Relaxed point defects in ZrVTc2 (Fm-3m)

Each is one defect in a periodic cell, named by the atoms that it adds and removes. Nearby atoms may have rearranged, and its site needn't be the most stable one. Unless it was free, the lattice is the bulk crystal's, which may come from another functional.

One Zr vacancy (Tc32V16Zr15), relaxed in r2SCAN:
63
Lattice="-6.2812 6.2812 -6.2812 6.2812 6.2812 -6.2812 6.2812 -6.2812 -6.2812" pbc="T T T"
V 6.251 6.251 -15.771
Tc 4.7 4.7 -14.176
Tc 7.837 4.698 -14.146
Tc 4.698 7.837 -14.146
Zr 6.241 0.004 -12.558
Zr 3.106 3.106 -12.621
Zr 9.393 3.164 -12.555
Zr 0.004 6.241 -12.558
Zr 3.164 9.393 -12.555
V 9.385 0.071 -12.491
V 6.256 3.138 -12.509
V 3.138 6.256 -12.509
V 0.071 9.385 -12.491
Tc 1.46 1.46 -11.103
Tc 10.969 1.526 -11.037
Tc 4.659 1.579 -10.983
Tc 7.806 1.6 -10.962
Tc 1.579 4.659 -10.983
Tc 4.696 4.696 -11.045
Tc 1.6 7.806 -10.962
Tc 1.526 10.969 -11.037
Tc 7.811 4.72 -10.945
Tc 4.72 7.811 -10.945
Zr 3.106 -0.058 -9.456
V 3.042 3.042 -9.52
Zr -0.058 3.106 -9.456
Zr 9.393 0.007 -9.398
V 6.256 0.053 -9.425
V 9.349 3.139 -9.424
V 0.053 6.256 -9.425
V 3.139 9.349 -9.424
Zr 0.007 9.393 -9.398
Zr 6.118 3.271 -9.291
Zr 3.271 6.118 -9.291
Tc 4.7 -1.614 -7.862
Tc 7.837 -1.584 -7.864
Tc 4.696 1.518 -7.867
Tc 1.579 1.579 -7.903
Tc -1.614 4.7 -7.862
Tc 1.518 4.696 -7.867
Tc -1.584 7.837 -7.864
Tc 7.811 1.617 -7.843
Tc 7.78 4.78 -7.782
Tc 1.617 7.811 -7.843
Tc 4.78 7.78 -7.782
Zr 3.271 3.271 -6.444
Tc 6.189 6.189 -6.374
V 6.251 -3.208 -6.312
Zr 0.004 0.004 -6.321
V 3.138 0.053 -6.307
V 0.053 3.138 -6.307
V -3.208 6.251 -6.312
Tc 1.6 1.6 -4.757
Tc 4.72 1.617 -4.752
Tc 1.617 4.72 -4.752
Tc 4.78 4.78 -4.783
Tc 4.698 -1.584 -4.725
Tc -1.584 4.698 -4.725
Zr 3.164 0.007 -3.169
V 0.071 0.071 -3.178
V 3.139 3.139 -3.214
Zr 0.007 3.164 -3.169
Tc 1.526 1.526 -1.593

One V vacancy (Tc32V15Zr16), relaxed in r2SCAN:
63
Lattice="-6.2812 6.2812 -6.2812 6.2812 6.2812 -6.2812 6.2812 -6.2812 -6.2812" pbc="T T T"
V 6.187 6.188 -15.816
Tc 4.748 4.748 -14.159
Tc 1.58 1.58 -14.132
Tc 4.719 1.578 -14.135
Tc 1.578 4.719 -14.135
Tc 7.859 4.671 -14.14
Tc 4.67 7.86 -14.14
Zr 6.272 0.049 -12.553
Zr 3.171 3.171 -12.623
V 6.302 3.216 -12.583
Zr 0.049 6.272 -12.553
V 3.216 6.302 -12.583
V 3.135 0.026 -12.503
V 0.026 3.136 -12.503
Zr 9.448 3.099 -12.549
Zr 3.099 9.449 -12.549
Tc 1.551 -1.532 -10.973
Tc 4.674 -1.52 -10.955
Tc -1.532 1.552 -10.973
Tc 1.583 1.583 -11.043
Tc 4.699 1.596 -10.98
Tc 7.854 1.578 -11
Tc -1.521 4.674 -10.955
Tc 1.596 4.699 -10.98
Tc 4.764 4.765 -11.046
Tc 1.578 7.854 -11
Tc 3.22 3.22 -9.501
Zr 6.342 3.171 -9.452
Zr 3.171 6.342 -9.452
V 3.134 -3.069 -9.415
Zr 6.268 -3.114 -9.38
V 6.222 0.026 -9.417
Zr 9.38 -0.013 -9.448
V -3.069 3.134 -9.415
V 0.026 6.222 -9.417
Zr -3.114 6.268 -9.38
Zr -0.013 9.38 -9.448
Zr 2.998 0.145 -9.28
Zr 0.145 2.999 -9.28
Tc 4.761 1.583 -7.864
Tc 7.851 1.58 -7.861
Tc 4.699 4.699 -7.877
Tc 1.583 4.762 -7.864
Tc 1.58 7.851 -7.861
Tc 4.692 -1.532 -7.833
Tc -1.532 4.692 -7.833
Zr 0.171 0.172 -6.453
Zr 2.998 2.999 -6.426
V 6.222 3.136 -6.307
V 3.135 6.222 -6.307
Zr 6.272 6.272 -6.33
V 3.254 -0.094 -6.187
V -0.094 3.254 -6.187
Tc 4.674 4.674 -4.761
Tc 1.597 -1.533 -4.748
Tc -1.533 1.597 -4.748
Tc 1.578 1.578 -4.67
Tc 4.692 1.552 -4.749
Tc 1.551 4.692 -4.749
V 0.02 0.021 -3.216
V 3.134 3.134 -3.212
Tc 1.573 -1.562 -1.578
Tc -1.562 1.573 -1.578

One Tc vacancy (Tc31V16Zr16), relaxed in r2SCAN:
63
Lattice="-6.2812 6.2812 -6.2812 6.2812 6.2812 -6.2812 6.2812 -6.2812 -6.2812" pbc="T T T"
Tc 4.741 4.741 -17.245
V 3.123 3.123 -15.631
V 6.173 6.173 -15.595
Tc 4.681 1.542 -14.103
Tc 1.542 4.681 -14.103
Tc 4.663 4.663 -14.085
Zr 9.37 3.163 -12.585
Zr 3.163 9.37 -12.585
V 9.494 0.018 -12.545
V 6.209 3.123 -12.545
V 3.123 6.209 -12.545
Zr 6.259 6.259 -12.511
V 0.018 9.494 -12.545
Zr 0.161 0.161 -12.401
Zr 2.979 2.979 -12.401
Tc 4.681 -1.541 -11.02
Tc 4.763 1.57 -10.992
Tc 7.851 1.57 -10.992
Tc 10.94 1.57 -10.992
Tc -1.541 4.681 -11.02
Tc 4.681 4.681 -10.964
Tc 1.57 4.763 -10.992
Tc 1.57 7.851 -10.992
Tc 1.57 10.94 -10.992
Zr 2.979 0.161 -9.583
Zr 0.161 2.979 -9.583
V 3.123 -3.068 -9.44
V 6.209 0.018 -9.44
Zr 9.37 -0.022 -9.399
V -3.068 3.123 -9.44
Zr 6.333 3.163 -9.399
V 0.018 6.209 -9.44
Zr 3.163 6.333 -9.399
Zr -0.022 9.37 -9.399
V 3.248 3.248 -9.314
Tc 1.542 -1.541 -7.881
Tc 4.663 -1.523 -7.899
Tc -1.541 1.542 -7.881
Tc 4.681 1.598 -7.881
Tc 7.851 1.57 -7.851
Tc -1.523 4.663 -7.899
Tc 1.598 4.681 -7.881
Tc 1.57 7.851 -7.851
Tc 4.741 -4.683 -7.822
Tc 1.57 1.57 -7.8
Tc -4.683 4.741 -7.822
Tc 4.758 4.758 -7.804
V 6.173 -3.033 -6.389
V 3.123 0.018 -6.353
V 0.018 3.123 -6.353
V -3.033 6.173 -6.389
Zr 6.259 0.051 -6.303
Zr 0.051 6.259 -6.303
Zr 3.163 3.163 -6.23
Tc 1.57 -1.57 -4.711
Tc -1.57 1.57 -4.711
Tc 1.57 1.57 -4.711
Tc 4.711 1.57 -4.711
Tc 1.57 4.711 -4.711
Zr 3.163 -0.022 -3.192
Zr -0.022 3.163 -3.192
V 0.018 0.018 -3.068
Tc 1.57 1.57 -1.622
